Relaxed structures from a DFT study of a Si dangling bond (backed by two Si and one O) near the interface of Al2O3 on Si(001)

They can include metastable forms and reference structures, such as a clean host or a free molecule. Learned potentials proposed many of the starting structures, and made any amorphous part.

A reaction's end (Al54H4O93Si104, charge +1, net moment 1 μB), relaxed in r2SCAN:
255
Lattice="10.8885 0 0 0 10.8885 0 0.0498 0.3116 31.9149" pbc="T T T"
O 1.45 4.246 0.034
O 4.029 7.094 0.107
Si 8.366 2.579 0.54
Si 0.234 5.295 0.517
Si 5.101 5.921 0.524
Si 6.002 10.428 0.483
Si 7.733 8.761 0.627
Si 10.692 0.438 0.67
Si 2.561 3.188 0.684
Si 3.037 8.257 0.707
Si 6.862 1.337 1.831
Si 1.378 6.963 1.797
Si 6.801 6.974 1.829
Si 1.428 1.55 1.946
Si 9.562 4.165 1.865
Si 9.489 9.695 1.872
Si 4.1 4.341 1.974
Si 4.309 9.68 1.992
Si 5.511 2.839 3.141
Si 2.838 0.157 3.223
Si 8.201 5.59 3.151
Si 0.029 8.314 3.163
Si 8.202 0.135 3.337
Si 10.892 2.855 3.311
Si 2.702 5.661 3.301
Si 5.539 8.268 3.364
Si 6.852 4.217 4.531
Si 9.553 6.958 4.55
Si 1.414 9.674 4.537
Si 4.151 1.539 4.587
Si 1.378 4.248 4.631
Si 9.562 1.5 4.669
Si 4.101 6.96 4.661
Si 6.877 9.642 4.695
Si 5.488 5.56 5.939
Si 0.067 0.125 5.955
Si 5.485 0.159 5.98
Si 2.767 2.876 5.958
Si 8.19 2.891 5.969
Si 0.016 5.614 5.965
Si 2.744 8.339 5.972
Si 8.243 8.283 6.006
Si 1.409 1.499 7.318
Si 6.846 1.52 7.339
Si 4.129 4.228 7.313
Si 9.555 4.245 7.329
Si 6.843 6.922 7.322
Si 1.394 6.967 7.327
Si 4.109 9.685 7.333
Si 9.605 9.667 7.33
Si 2.75 0.142 8.705
Si 8.232 0.145 8.683
Si 0.03 2.861 8.68
Si 5.475 2.882 8.692
Si 2.774 5.593 8.674
Si 8.202 5.589 8.71
Si 0.052 8.324 8.708
Si 5.481 8.305 8.681
Si 4.118 1.51 10.027
Si 1.4 4.23 10.018
Si 9.562 6.979 10.042
Si 6.864 9.666 10.027
Si 9.567 1.505 10.075
Si 6.844 4.225 10.059
Si 4.132 6.939 10.056
Si 1.392 9.675 10.085
Si 5.518 0.174 11.364
Si 2.741 2.849 11.387
Si 8.173 2.854 11.442
Si 0.04 5.609 11.368
Si 5.527 5.606 11.443
Si 2.76 8.292 11.422
Si 8.208 8.32 11.439
Si 0.023 0.137 11.473
Si 4.157 4.171 12.694
Si 9.536 4.287 12.704
Si 4.18 9.686 12.67
Si 1.398 1.517 12.801
Si 6.824 1.481 12.832
Si 1.375 6.93 12.774
Si 6.898 6.961 12.846
Si 9.514 9.683 12.848
Si 2.812 5.516 14.019
Si 10.834 2.935 14.066
Si 5.525 8.421 14.111
Si 2.85 10.99 14.066
Si 5.442 2.857 14.181
Si 8.267 5.566 14.234
Si 10.872 8.271 14.17
Si 8.141 0.144 14.285
Si 4.151 6.963 15.256
Si 1.439 4.178 15.367
Si 1.428 9.673 15.364
Si 9.488 1.651 15.524
Si 6.826 4.189 15.539
Si 4.091 1.466 15.566
Si 9.592 6.937 15.679
Si 6.758 9.684 15.723
Si 0.442 0.589 16.432
Si 2.147 2.27 16.591
Si 2.672 8.138 16.623
Si 5.68 5.897 16.659
Si 0.516 5.799 16.767
Si 7.97 8.096 17.04
Si 5.579 0.431 17.122
Si 7.947 2.721 17.064
O 1.57 7.015 17.14
O 6.847 6.901 17.279
O 6.952 1.382 17.519
H 4.888 5.351 17.777
O 3.602 8.717 17.791
H 0.111 0.29 17.851
O 2.198 2.347 18.246
O 0.43 5.033 18.203
O 8.524 8.751 18.396
O 8.291 3.354 18.48
O 5.174 0.374 18.747
Al 1.614 0.85 19.309
Al 1.05 3.628 19.267
O 1.508 10.027 19.265
Al 7.018 0.879 19.438
Al 3.749 8.261 19.456
O 8.779 0.609 19.607
O 2.494 4.667 19.602
O 5.452 7.62 19.579
O 0.334 2.047 19.675
O 5.411 4.707 19.819
Al 1.167 6.049 19.774
O 7.926 5.616 19.863
Al 8.65 9.629 19.944
Al 6.262 6.156 20.039
O 2.259 7.473 19.99
O 10.7 7.211 20.095
Al 7.641 3.779 20.166
O 6.582 2.302 20.319
O 6.907 10.149 20.309
Al 0.868 8.786 20.356
Al 4.427 11.084 20.446
O 2.885 1.044 20.532
Al 9.83 1.595 20.638
Al 3.905 4.429 20.581
O 0.259 4.685 20.571
Al 9.135 6.623 20.716
O 4.289 9.385 20.712
O 10.184 9.636 20.799
Al 6.035 8.694 20.987
O 8.097 8.108 21.091
O 9.076 3.128 21.17
O 4.137 3.034 21.631
O 6.106 6.643 21.779
O 5.244 0.727 21.929
O 10.63 0.931 22.044
O 3.415 5.505 22.002
Al 2.8 1.928 22.07
Al 5.854 2.501 22.076
O 6.934 4.064 22.052
O 1.392 9.217 22.109
Al 10.459 4.426 22.161
O 9.095 5.681 22.242
O 1.517 3.143 22.36
Al 10.65 10.035 22.519
O 6.234 9.141 22.747
Al 4.66 6.472 22.758
O 7.377 1.672 22.908
Al 8.218 8.448 22.898
Al 6.683 10.933 22.922
Al 8.334 3.121 22.982
Al 2.185 4.656 22.983
O 0.731 5.616 23.055
Al 7.235 5.576 23.109
O 10.009 8.307 23.177
O 8.37 10.223 23.249
O 2.175 0.916 23.346
O 3.992 7.968 23.269
Al 2.44 8.778 23.413
Al 0.421 1.791 23.537
O 10.077 3.163 23.46
O 5.303 2.731 23.966
O 5.499 5.567 23.981
Al 10.915 6.998 23.955
O 7.665 7.149 23.962
O 10.757 10.829 24.246
O 7.957 4.347 24.314
Al 4.993 9.184 24.284
O 3.003 4.122 24.424
O 5.756 10.831 24.512
O 1.475 7.852 24.579
Al 4.764 4.205 24.711
O 3.223 9.78 24.708
Al 9.143 10.49 24.843
Al 2.171 0.451 25.098
Al 5.092 1.426 25.096
O 1.048 2.056 25.314
O 10.259 6.161 25.359
Al 8.878 5.064 25.597
O 5.718 8.288 25.648
O 3.464 1.584 25.71
Al 7.407 7.681 25.653
O 8.561 9.051 25.699
Al 2.322 3.168 25.86
O 8.574 0.617 26.19
Al 2.005 8.437 26.209
O 7.725 6.097 26.447
O 1.452 10.221 26.433
O 4.498 4.347 26.486
O 1.855 4.92 26.54
O 5.891 2.027 26.565
O 9.88 4.228 26.814
O 3.477 7.441 26.759
Al 0.288 5.745 26.916
Al 3.394 5.707 27.063
Al 7.368 1.375 27.179
O 0.806 7.521 27.188
Al 5.191 8.112 27.418
Al 8.238 9.755 27.366
O 2.736 2.9 27.739
Al 4.733 2.866 27.676
O 7.26 8.29 27.679
Al 0.417 10.865 27.733
Al 9.682 2.981 27.994
O 9.948 9.725 27.96
O 7.972 2.652 28.18
Al 7.621 6.59 28.173
O 7.06 10.89 28.214
O 10.626 1.523 28.333
O 5.662 6.546 28.265
O 4.685 9.427 28.378
O 9.443 6.887 28.531
Al 10.649 8.132 28.489
O 0.524 5.226 28.684
O 4.436 1.355 28.77
O 3.321 5.284 28.847
Al 2.707 1.542 28.946
Al 1.915 4.195 28.882
O 1.802 10.94 28.929
O 5.606 3.778 28.956
Al 5.459 10.756 29.111
O 7.964 5.226 29.298
Al 5.007 5.401 29.412
Al 7.287 3.638 29.527
Al 9.817 5.409 29.615
O 9.912 3.514 29.686
O 1.654 2.69 29.902
O 0.571 8.573 29.897
Al 10.857 2.073 30.171
Al 1.406 9.941 30.369
O 5.704 10.919 30.834
O 0.392 0.427 31.026
O 5.526 5.554 31.033
O 7.53 3.159 31.153
O 10.288 6.017 31.168
H 8.204 8.692 31.159
H 3.438 2.875 31.53
O 2.623 9.629 31.504
O 9.783 1.985 31.884

A reaction's end (Al54H4O93Si104, charge +1, net moment 1 μB), relaxed in r2SCAN:
255
Lattice="10.8885 0 0 0 10.8885 0 0.0498 0.3116 31.9149" pbc="T T T"
O 4.003 7.1 0.103
Si 8.323 2.583 0.523
Si 2.511 3.263 0.544
Si 0.17 5.359 0.506
Si 5.093 5.934 0.498
Si 6.021 10.416 0.478
Si 10.59 0.412 0.61
Si 7.731 8.729 0.621
Si 3.008 8.252 0.723
Si 6.848 1.327 1.828
Si 1.21 1.752 1.788
Si 6.803 6.943 1.827
Si 1.353 6.966 1.809
Si 9.548 4.154 1.857
Si 4.091 4.314 1.905
Si 9.47 9.67 1.876
Si 4.369 9.6 2
H 2.316 0.714 2.163
Si 5.496 2.83 3.115
Si 8.194 5.569 3.158
Si 0.012 8.302 3.175
Si 8.186 0.122 3.333
Si 2.687 5.625 3.267
Si 10.837 2.885 3.387
Si 5.568 8.204 3.397
Si 3.038 10.834 3.451
Si 6.832 4.202 4.534
Si 4.181 1.576 4.637
Si 9.539 6.942 4.566
Si 1.366 9.633 4.594
Si 9.528 1.469 4.697
Si 1.384 4.252 4.654
Si 4.086 6.915 4.66
Si 6.877 9.626 4.709
Si 0.05 0.124 5.991
Si 5.495 0.139 6.008
Si 2.748 2.873 5.991
Si 8.166 2.877 5.983
Si 5.475 5.539 5.952
Si 0.01 5.607 5.981
Si 2.744 8.3 5.992
Si 8.236 8.27 6.023
Si 4.125 4.215 7.341
Si 9.543 4.232 7.339
Si 6.83 6.908 7.337
Si 4.1 9.668 7.348
Si 1.399 1.49 7.351
Si 6.843 1.511 7.375
Si 1.382 6.949 7.36
Si 9.595 9.65 7.358
Si 2.744 0.125 8.719
Si 8.227 0.132 8.704
Si 0.016 2.854 8.695
Si 5.465 2.869 8.715
Si 2.768 5.578 8.694
Si 8.194 5.577 8.716
Si 0.046 8.313 8.729
Si 5.473 8.291 8.692
Si 4.109 1.495 10.048
Si 1.388 4.219 10.039
Si 6.854 9.653 10.046
Si 9.562 1.494 10.099
Si 6.839 4.216 10.078
Si 4.125 6.929 10.077
Si 9.553 6.966 10.059
Si 1.386 9.663 10.107
Si 5.511 0.163 11.374
Si 2.731 2.834 11.392
Si 0.032 5.602 11.379
Si 5.526 5.599 11.45
Si 2.752 8.28 11.432
Si 8.199 8.307 11.446
Si 0.019 0.128 11.486
Si 8.167 2.844 11.451
Si 4.149 4.163 12.697
Si 9.53 4.279 12.719
Si 4.173 9.672 12.684
Si 1.393 1.508 12.819
Si 6.82 1.469 12.846
Si 1.369 6.92 12.792
Si 6.893 6.953 12.864
Si 9.509 9.668 12.861
Si 2.811 5.505 14.015
Si 10.833 2.93 14.067
Si 5.518 8.409 14.113
Si 2.844 10.978 14.069
Si 5.436 2.848 14.171
Si 8.262 5.56 14.237
Si 10.865 8.263 14.177
Si 8.14 11.022 14.287
Si 4.135 6.96 15.266
Si 1.432 4.181 15.373
Si 1.421 9.666 15.377
Si 9.487 1.648 15.529
Si 6.811 4.184 15.539
Si 4.089 1.459 15.564
Si 9.585 6.93 15.697
Si 6.754 9.67 15.729
Si 0.444 0.595 16.428
Si 2.15 2.272 16.578
Si 2.66 8.132 16.622
Si 5.671 5.891 16.652
Si 0.509 5.796 16.768
Si 7.941 2.723 17.045
Si 7.959 8.086 17.039
Si 5.581 0.422 17.103
O 1.561 7.011 17.169
O 6.84 6.886 17.297
O 6.956 1.376 17.511
H 4.873 5.345 17.766
O 3.597 8.718 17.787
H 0.129 0.303 17.853
O 2.205 2.347 18.238
O 0.425 5.027 18.21
O 8.51 8.747 18.401
O 8.274 3.352 18.47
O 5.183 0.37 18.737
Al 1.62 0.85 19.292
Al 1.078 3.625 19.25
O 1.515 10.026 19.268
Al 7.024 0.889 19.411
Al 3.744 8.273 19.45
O 8.786 0.617 19.598
O 2.523 4.674 19.571
O 5.447 7.63 19.58
O 0.35 2.052 19.68
Al 1.18 6.049 19.748
O 5.448 4.699 19.82
O 7.936 5.627 19.85
Al 8.653 9.644 19.931
Al 6.274 6.171 20.012
O 2.264 7.476 19.998
Al 7.622 3.79 20.141
O 10.705 7.207 20.085
O 6.584 2.297 20.317
Al 0.87 8.782 20.346
O 6.911 10.172 20.319
Al 4.441 0.202 20.425
O 2.898 1.047 20.515
Al 9.834 1.611 20.625
Al 3.925 4.431 20.559
O 0.314 4.676 20.585
Al 9.132 6.646 20.693
O 4.291 9.394 20.709
O 10.185 9.636 20.795
Al 6.036 8.709 20.973
O 8.093 8.121 21.082
O 9.074 3.145 21.154
O 4.148 3.042 21.617
O 6.116 6.637 21.767
O 5.23 0.736 21.932
O 10.62 0.94 22.042
O 6.936 4.067 22.049
O 3.421 5.5 21.99
Al 2.838 1.906 22.062
Al 5.859 2.506 22.062
Al 10.44 4.451 22.139
O 1.394 9.217 22.101
O 9.093 5.705 22.224
O 1.548 3.11 22.39
Al 10.663 10.043 22.508
Al 4.663 6.476 22.736
O 6.234 9.144 22.74
O 7.373 1.679 22.91
Al 8.222 8.458 22.882
Al 6.681 10.938 22.911
Al 8.336 3.127 22.965
Al 2.184 4.654 22.965
O 0.73 5.613 23.05
Al 7.235 5.587 23.087
O 10.011 8.315 23.17
O 2.197 0.887 23.33
O 3.997 7.973 23.256
O 8.365 10.228 23.261
O 10.081 3.183 23.438
Al 2.442 8.776 23.399
Al 0.446 1.826 23.496
Al 10.918 7.002 23.936
O 7.673 7.159 23.948
O 5.292 2.743 23.96
O 5.5 5.585 23.974
O 10.78 10.817 24.243
O 7.963 4.36 24.302
Al 4.997 9.183 24.271
O 2.995 4.164 24.436
O 5.744 10.834 24.501
O 1.479 7.846 24.564
Al 4.763 4.222 24.696
O 3.21 9.751 24.737
Al 9.164 10.485 24.838
Al 2.154 0.449 25.08
Al 5.087 1.432 25.081
O 1.051 2.067 25.288
O 10.272 6.171 25.352
Al 8.885 5.08 25.579
Al 7.421 7.693 25.631
O 5.734 8.303 25.641
O 3.459 1.584 25.695
O 8.59 9.048 25.711
Al 2.331 3.161 25.841
O 8.585 0.607 26.198
Al 2.029 8.461 26.175
O 7.738 6.117 26.434
O 1.455 10.239 26.439
O 4.509 4.351 26.477
O 5.893 2.021 26.557
O 1.857 4.901 26.603
O 3.491 7.449 26.739
O 9.88 4.25 26.813
Al 0.287 5.773 26.914
Al 3.417 5.72 27.045
Al 7.372 1.376 27.171
O 0.825 7.541 27.174
Al 5.203 8.127 27.403
Al 8.254 9.765 27.366
O 2.754 2.887 27.729
Al 4.743 2.872 27.662
O 7.261 8.312 27.688
Al 0.429 10.886 27.73
Al 9.68 3.004 27.985
O 9.964 9.748 27.981
O 7.976 2.654 28.176
O 5.669 6.555 28.238
Al 7.628 6.611 28.154
O 7.071 10.9 28.224
O 10.654 1.558 28.316
O 4.686 9.432 28.376
O 9.45 6.914 28.519
Al 10.672 8.148 28.479
O 0.515 5.257 28.696
O 4.458 1.364 28.78
Al 1.918 4.223 28.798
O 3.331 5.301 28.829
O 5.607 3.79 28.943
O 1.812 10.963 28.942
Al 2.732 1.557 28.952
Al 5.469 10.757 29.105
O 7.969 5.238 29.271
Al 5.013 5.417 29.386
Al 7.286 3.655 29.509
Al 9.809 5.436 29.605
O 9.914 3.529 29.686
O 1.687 2.728 29.91
O 0.605 8.565 29.893
Al 10.878 2.092 30.133
Al 1.412 9.948 30.366
O 5.692 10.896 30.839
O 0.362 0.433 30.995
O 5.536 5.598 31.004
O 7.485 3.206 31.151
O 10.193 6.067 31.177
H 8.208 8.665 31.156
O 2.582 9.667 31.566
O 9.69 1.951 31.835
O 1.465 4.682 31.898

A reaction's end (Al54H4O93Si104, charge +1, net moment 1 μB), relaxed in HSE06:
255
Lattice="10.8885 0 0 0 10.8885 0 0.0498 0.3116 31.9149" pbc="T T T"
O 1.423 4.23 0.089
O 4.011 7.092 0.132
Si 8.364 2.582 0.55
Si 0.217 5.29 0.54
Si 5.09 5.926 0.533
Si 5.995 10.424 0.502
Si 10.686 0.459 0.678
Si 2.541 3.183 0.721
Si 3.018 8.251 0.73
Si 7.725 8.766 0.662
Si 6.857 1.338 1.84
Si 1.365 6.957 1.82
Si 6.784 6.978 1.85
Si 9.544 4.168 1.887
Si 9.486 9.709 1.888
Si 1.412 1.552 1.982
Si 4.096 4.342 1.986
Si 4.297 9.679 2.003
Si 2.831 0.156 3.241
Si 5.507 2.84 3.151
Si 8.187 5.596 3.169
Si 0.022 8.32 3.177
Si 8.196 0.143 3.349
Si 10.878 2.863 3.334
Si 2.698 5.66 3.316
Si 5.528 8.274 3.379
Si 6.844 4.218 4.545
Si 4.147 1.542 4.597
Si 1.372 4.252 4.645
Si 9.545 6.963 4.56
Si 1.408 9.675 4.552
Si 9.552 1.505 4.687
Si 4.094 6.963 4.675
Si 6.872 9.648 4.704
Si 5.483 5.564 5.949
Si 0.063 0.129 5.963
Si 5.481 0.164 5.988
Si 2.763 2.879 5.966
Si 8.182 2.897 5.983
Si 0.011 5.621 5.973
Si 2.738 8.342 5.984
Si 8.237 8.289 6.013
Si 1.406 1.502 7.324
Si 6.842 1.524 7.348
Si 4.125 4.231 7.32
Si 9.552 4.251 7.335
Si 6.839 6.926 7.327
Si 1.389 6.971 7.336
Si 4.107 9.69 7.339
Si 9.602 9.672 7.336
Si 2.749 0.147 8.709
Si 8.231 0.151 8.686
Si 0.029 2.866 8.682
Si 5.472 2.888 8.697
Si 2.772 5.597 8.678
Si 8.201 5.596 8.713
Si 0.051 8.33 8.712
Si 5.48 8.31 8.683
Si 4.117 1.515 10.029
Si 1.401 4.233 10.018
Si 9.562 6.985 10.043
Si 6.866 9.671 10.026
Si 9.568 1.51 10.076
Si 6.843 4.231 10.059
Si 4.132 6.945 10.056
Si 1.393 9.68 10.086
Si 5.521 0.18 11.36
Si 2.74 2.853 11.387
Si 8.175 2.861 11.438
Si 0.043 5.614 11.364
Si 5.529 5.614 11.442
Si 2.763 8.298 11.421
Si 8.21 8.326 11.437
Si 0.026 0.144 11.473
Si 4.16 4.177 12.688
Si 9.54 4.293 12.696
Si 4.186 9.691 12.664
Si 1.401 1.522 12.801
Si 6.826 1.488 12.824
Si 1.38 6.934 12.769
Si 6.902 6.966 12.842
Si 9.518 9.689 12.842
Si 2.816 5.521 14.014
Si 10.836 2.942 14.06
Si 5.53 8.427 14.106
Si 2.861 10.998 14.06
Si 5.447 2.867 14.172
Si 8.276 5.573 14.225
Si 10.879 8.275 14.161
Si 8.146 0.152 14.271
Si 4.161 6.963 15.249
Si 1.442 9.674 15.346
Si 1.439 4.183 15.357
Si 9.493 1.655 15.511
Si 6.838 4.196 15.524
Si 4.1 1.476 15.556
Si 9.601 6.943 15.669
Si 6.769 9.694 15.707
Si 0.456 0.595 16.404
Si 2.148 2.276 16.573
Si 5.7 5.905 16.649
Si 2.679 8.137 16.613
Si 0.521 5.803 16.761
Si 7.982 8.11 17.025
Si 5.597 0.442 17.104
Si 7.954 2.726 17.052
O 1.571 7.02 17.111
O 6.859 6.921 17.252
O 6.967 1.387 17.501
H 0.131 0.29 17.823
H 4.931 5.351 17.777
O 3.596 8.706 17.792
O 2.181 2.351 18.227
O 0.446 5.045 18.202
O 8.531 8.762 18.381
O 8.291 3.355 18.468
O 5.193 0.382 18.726
Al 1.614 0.852 19.304
Al 1.054 3.627 19.263
O 1.489 10.034 19.274
Al 7.028 0.884 19.425
Al 3.741 8.257 19.455
O 8.783 0.606 19.605
O 2.49 4.663 19.617
O 5.439 7.605 19.604
O 0.34 2.047 19.677
O 5.393 4.708 19.824
Al 1.161 6.044 19.776
O 7.917 5.609 19.865
Al 8.649 9.628 19.936
O 2.247 7.474 19.985
Al 6.255 6.145 20.064
O 10.693 7.203 20.099
Al 7.648 3.773 20.157
O 6.584 2.303 20.307
O 6.909 10.152 20.294
Al 4.443 0.207 20.421
Al 0.859 8.783 20.356
O 2.901 1.053 20.51
Al 9.834 1.592 20.635
Al 3.899 4.425 20.596
O 0.257 4.675 20.569
Al 9.125 6.622 20.713
O 4.291 9.399 20.686
O 10.173 9.625 20.804
Al 6.031 8.709 20.972
O 8.085 8.104 21.082
O 9.073 3.12 21.16
O 4.14 3.028 21.637
O 6.113 6.618 21.798
O 5.248 0.728 21.912
O 10.628 0.921 22.038
O 3.414 5.496 22.019
Al 2.812 1.911 22.064
Al 5.86 2.498 22.068
O 6.938 4.055 22.05
O 1.381 9.201 22.11
Al 10.451 4.431 22.155
O 9.091 5.68 22.234
O 1.533 3.125 22.373
Al 10.646 10.028 22.52
O 6.227 9.139 22.732
Al 4.662 6.465 22.767
O 7.373 1.669 22.903
Al 8.21 8.442 22.891
Al 6.677 10.93 22.914
Al 8.334 3.118 22.97
Al 2.182 4.644 22.991
O 0.729 5.606 23.051
Al 7.232 5.57 23.107
O 10.001 8.299 23.179
O 8.359 10.215 23.247
O 2.174 0.89 23.327
O 3.991 7.966 23.259
O 10.079 3.157 23.438
Al 2.434 8.766 23.41
Al 0.43 1.79 23.517
O 5.302 2.728 23.968
O 5.498 5.56 23.99
Al 10.913 6.99 23.95
O 7.661 7.146 23.958
O 10.748 10.822 24.241
O 7.97 4.346 24.306
Al 4.986 9.178 24.278
O 2.997 4.138 24.445
O 5.74 10.825 24.494
O 1.474 7.839 24.575
Al 4.763 4.198 24.713
O 3.211 9.759 24.71
Al 9.137 10.477 24.837
Al 2.161 0.438 25.083
Al 5.092 1.42 25.091
O 1.057 2.048 25.294
O 10.275 6.144 25.357
Al 8.885 5.062 25.592
Al 7.405 7.679 25.649
O 5.716 8.29 25.643
O 3.461 1.567 25.68
O 8.562 9.04 25.692
Al 2.341 3.138 25.854
O 8.549 0.591 26.189
Al 2.008 8.433 26.201
O 7.737 6.098 26.44
O 1.454 10.219 26.437
O 4.514 4.34 26.486
O 5.885 2.007 26.57
O 1.863 4.882 26.608
O 9.879 4.222 26.813
O 3.479 7.432 26.754
Al 0.286 5.743 26.924
Al 3.42 5.7 27.065
Al 7.362 1.362 27.19
O 0.808 7.516 27.183
Al 5.201 8.111 27.418
Al 8.238 9.754 27.352
O 2.774 2.87 27.718
Al 4.748 2.863 27.688
O 7.261 8.285 27.663
Al 0.424 10.861 27.743
O 9.949 9.726 27.941
Al 9.68 2.981 27.996
O 7.972 2.644 28.179
Al 7.628 6.587 28.164
O 7.065 10.88 28.227
O 10.631 1.525 28.328
O 5.669 6.541 28.259
O 4.702 9.419 28.386
O 9.444 6.892 28.536
Al 10.648 8.137 28.477
O 0.515 5.231 28.686
O 4.45 1.352 28.791
Al 1.918 4.2 28.793
O 3.337 5.272 28.837
O 1.807 10.952 28.94
Al 2.722 1.546 28.951
O 5.621 3.778 28.962
Al 5.467 10.746 29.128
O 7.973 5.226 29.29
Al 5.017 5.4 29.415
Al 7.305 3.638 29.532
Al 9.822 5.413 29.62
O 9.907 3.511 29.684
O 1.662 2.718 29.861
O 0.559 8.609 29.877
Al 10.878 2.087 30.161
Al 1.401 9.956 30.379
O 5.708 10.902 30.851
O 0.405 0.457 31.038
O 5.515 5.573 31.038
O 7.536 3.174 31.163
O 10.288 6.007 31.179
H 8.201 8.694 31.2
O 2.592 9.616 31.53
H 3.387 2.855 31.555
O 9.782 1.998 31.898
